Relaxed point defects in Ni7PtSi8 (P-1)

Each is one defect in a periodic cell, named by the atoms that it adds and removes. Nearby atoms may have rearranged, and its site needn't be the most stable one. Unless it was free, the lattice is the bulk crystal's, which may come from another functional.

Ge in place of one Ni atom (GeNi27Pt4Si32), relaxed in r2SCAN:
64
Lattice="-4.1587 3.8313 -6.7451 4.1483 -3.8359 -6.7494 -7.0043 -7.6241 -0.0017" pbc="T T T"
Si -3.335 -2.82 -12.655
Si -6.75 -6.661 -12.61
Si -3.788 -4.798 -10.959
Ni -2.607 -1.207 -10.983
Ni -1.354 1.159 -10.986
Ni -6.053 -5.011 -10.933
Ni -4.825 -2.65 -10.927
Si -0.34 -0.94 -10.922
Si -2.233 -7.219 -9.353
Si -6.623 -6.679 -9.424
Si -2.989 0.412 -9.443
Ni -5.682 -8.817 -9.348
Ni -4.418 -6.4 -9.315
Ni -2.19 -4.968 -9.28
Si 1.269 -3.472 -9.274
Si -6.37 -3.423 -9.277
Si -3.215 -2.857 -9.311
Ni -0.945 -2.633 -9.298
Si -4.238 -8.026 -7.688
Ge -8.197 -6.425 -7.657
Si -4.887 -0.389 -7.674
Pt -1.901 -8.842 -7.594
Ni -0.661 -6.458 -7.622
Ni 1.569 -5.023 -7.612
Ni -6.078 -4.946 -7.611
Si -3.787 -4.741 -7.632
Si -0.654 -4.199 -7.587
Si -8.319 -4.004 -7.569
Ni 2.802 -2.676 -7.604
Ni -4.831 -2.649 -7.602
Si -0.094 -1.296 -7.595
Pt -2.52 -1.133 -7.594
Pt -4.441 -6.432 -5.92
Ni -2.18 -4.951 -5.908
Ni -9.865 -4.915 -5.852
Si 1.278 -3.466 -5.915
Si -6.354 -3.425 -5.908
Si -3.238 -2.844 -5.877
Ni -0.954 -2.631 -5.87
Ni -6.362 -1.171 -5.877
Pt -5.122 1.217 -5.915
Ni -5.695 -8.83 -5.845
Si -2.112 -7.232 -5.833
Si -6.76 -6.7 -5.757
Ni -8.598 -2.584 -5.836
Si -2.842 0.389 -5.722
Ni -6.077 -5.001 -4.228
Si -3.794 -4.745 -4.187
Si -8.274 -4.184 -4.221
Si -0.686 -4.209 -4.227
Ni -4.824 -2.661 -4.211
Ni -2.569 -1.238 -4.162
Si -0.315 -1.012 -4.199
Si -4.107 -8.06 -4.146
Si -4.792 -0.426 -4.148
Ni -1.336 1.165 -4.148
Si -6.709 -6.674 -2.573
Ni -4.429 -6.418 -2.564
Ni -2.196 -4.982 -2.563
Ni -5.706 -8.78 -2.543
Si -3.224 -2.82 -2.518
Ni -0.966 -2.587 -2.547
Si -0.291 -0.934 -0.875
Si -3.691 -4.809 -0.848

Ge in place of one Pt atom (GeNi28Pt3Si32), relaxed in r2SCAN:
64
Lattice="-4.1587 3.8313 -6.7451 4.1483 -3.8359 -6.7494 -7.0043 -7.6241 -0.0017" pbc="T T T"
Si -3.314 -2.818 -12.656
Si -6.734 -6.67 -12.622
Si -3.8 -4.838 -10.979
Ni -4.827 -2.643 -10.958
Ni -2.588 -1.201 -10.968
Ni -1.318 1.16 -10.958
Ni -6.063 -5.031 -10.939
Si -0.312 -0.946 -10.918
Si -3.219 -2.92 -9.398
Si -2.932 0.456 -9.4
Ni -5.696 -8.799 -9.329
Si -2.26 -7.215 -9.347
Si -6.717 -6.612 -9.276
Ni -4.457 -6.401 -9.31
Ni -2.176 -4.968 -9.276
Si 1.284 -3.456 -9.274
Si -6.356 -3.441 -9.271
Ni -0.949 -2.604 -9.225
Si -4.243 -8.027 -7.676
Si -5.013 -0.363 -7.692
Pt -1.898 -8.833 -7.596
Ni -0.649 -6.46 -7.621
Ni -6.067 -4.992 -7.608
Ni 1.583 -5.025 -7.61
Si -3.779 -4.751 -7.625
Si -8.278 -4.188 -7.582
Si -0.631 -4.209 -7.579
Ni 2.814 -2.68 -7.601
Ni -4.751 -2.633 -7.599
Ge -2.565 -1.169 -7.604
Si -0.114 -0.982 -7.592
Ni -1.294 1.143 -7.62
Ni -5.706 -8.82 -5.853
Si -6.832 -6.612 -5.896
Pt -4.464 -6.43 -5.901
Ni -2.166 -4.955 -5.9
Ni -9.827 -4.926 -5.901
Si 1.299 -3.457 -5.906
Si -6.348 -3.431 -5.914
Ni -8.581 -2.609 -5.887
Ni -0.936 -2.627 -5.905
Ni -6.342 -1.178 -5.871
Pt -5.095 1.209 -5.899
Si -2.133 -7.238 -5.829
Si -3.23 -2.895 -5.783
Si -2.764 0.432 -5.767
Ni -6.097 -5.003 -4.217
Si -3.822 -4.767 -4.164
Si -8.29 -4.164 -4.22
Si -0.634 -4.195 -4.236
Ni -4.832 -2.645 -4.179
Ni -2.555 -1.218 -4.181
Si -0.298 -1.006 -4.212
Ni -1.304 1.179 -4.159
Si -4.106 -8.051 -4.142
Si -4.754 -0.4 -4.122
Si -6.695 -6.679 -2.561
Ni -2.185 -5.001 -2.595
Ni -0.956 -2.584 -2.572
Ni -5.679 -8.776 -2.525
Ni -4.41 -6.439 -2.523
Si -3.206 -2.812 -2.524
Si -3.678 -4.827 -0.852
Si -0.277 -0.933 -0.879

Ge in place of one Si atom (GeNi28Pt4Si31), relaxed in r2SCAN:
64
Lattice="-4.1587 3.8313 -6.7451 4.1483 -3.8359 -6.7494 -7.0043 -7.6241 -0.0017" pbc="T T T"
Si -3.328 -2.808 -12.65
Si -6.738 -6.669 -12.606
Si -3.802 -4.815 -10.96
Ni -2.595 -1.197 -10.968
Ni -6.064 -5.03 -10.926
Ni -4.822 -2.641 -10.932
Si -0.323 -0.947 -10.908
Ni -1.329 1.159 -10.949
Si -2.248 -7.221 -9.355
Si -2.905 0.418 -9.353
Ni -5.694 -8.803 -9.317
Si -6.709 -6.624 -9.275
Ni -4.452 -6.413 -9.31
Ni -2.188 -4.978 -9.286
Si 1.283 -3.458 -9.277
Si -6.361 -3.424 -9.286
Si -3.206 -2.872 -9.323
Ni -0.926 -2.626 -9.274
Si -4.239 -8.036 -7.675
Si -4.89 -0.39 -7.671
Pt -1.9 -8.838 -7.596
Ni -0.655 -6.451 -7.623
Ni -6.048 -5.004 -7.616
Ni 1.578 -5.021 -7.612
Si -3.778 -4.77 -7.63
Ge -8.336 -4.17 -7.584
Si -0.644 -4.195 -7.587
Ni -4.841 -2.67 -7.601
Ni 2.819 -2.691 -7.603
Pt -2.558 -1.201 -7.592
Si -0.189 -1.019 -7.596
Ni -1.295 1.145 -7.621
Ni -5.708 -8.825 -5.877
Si -6.817 -6.627 -5.903
Pt -4.457 -6.439 -5.902
Ni -2.172 -4.961 -5.897
Si 1.291 -3.457 -5.911
Si -6.349 -3.425 -5.9
Si -3.228 -2.862 -5.866
Ni -0.936 -2.63 -5.888
Ni -6.362 -1.171 -5.876
Pt -5.117 1.207 -5.903
Si -2.123 -7.242 -5.822
Ni -9.858 -4.945 -5.846
Ni -8.596 -2.573 -5.84
Si -2.779 0.401 -5.819
Ni -6.089 -5.004 -4.227
Si -3.805 -4.75 -4.181
Si -8.289 -4.173 -4.217
Si -0.64 -4.193 -4.223
Ni -4.819 -2.648 -4.205
Ni -2.56 -1.219 -4.188
Si -0.31 -1.009 -4.232
Ni -1.32 1.17 -4.184
Si -4.11 -8.055 -4.145
Si -4.766 -0.407 -4.142
Ni -5.718 -8.797 -2.579
Si -6.703 -6.678 -2.582
Ni -4.425 -6.398 -2.573
Ni -2.188 -4.978 -2.567
Ni -0.954 -2.601 -2.56
Si -3.209 -2.801 -2.527
Si -0.279 -0.956 -0.881
Si -3.691 -4.809 -0.85
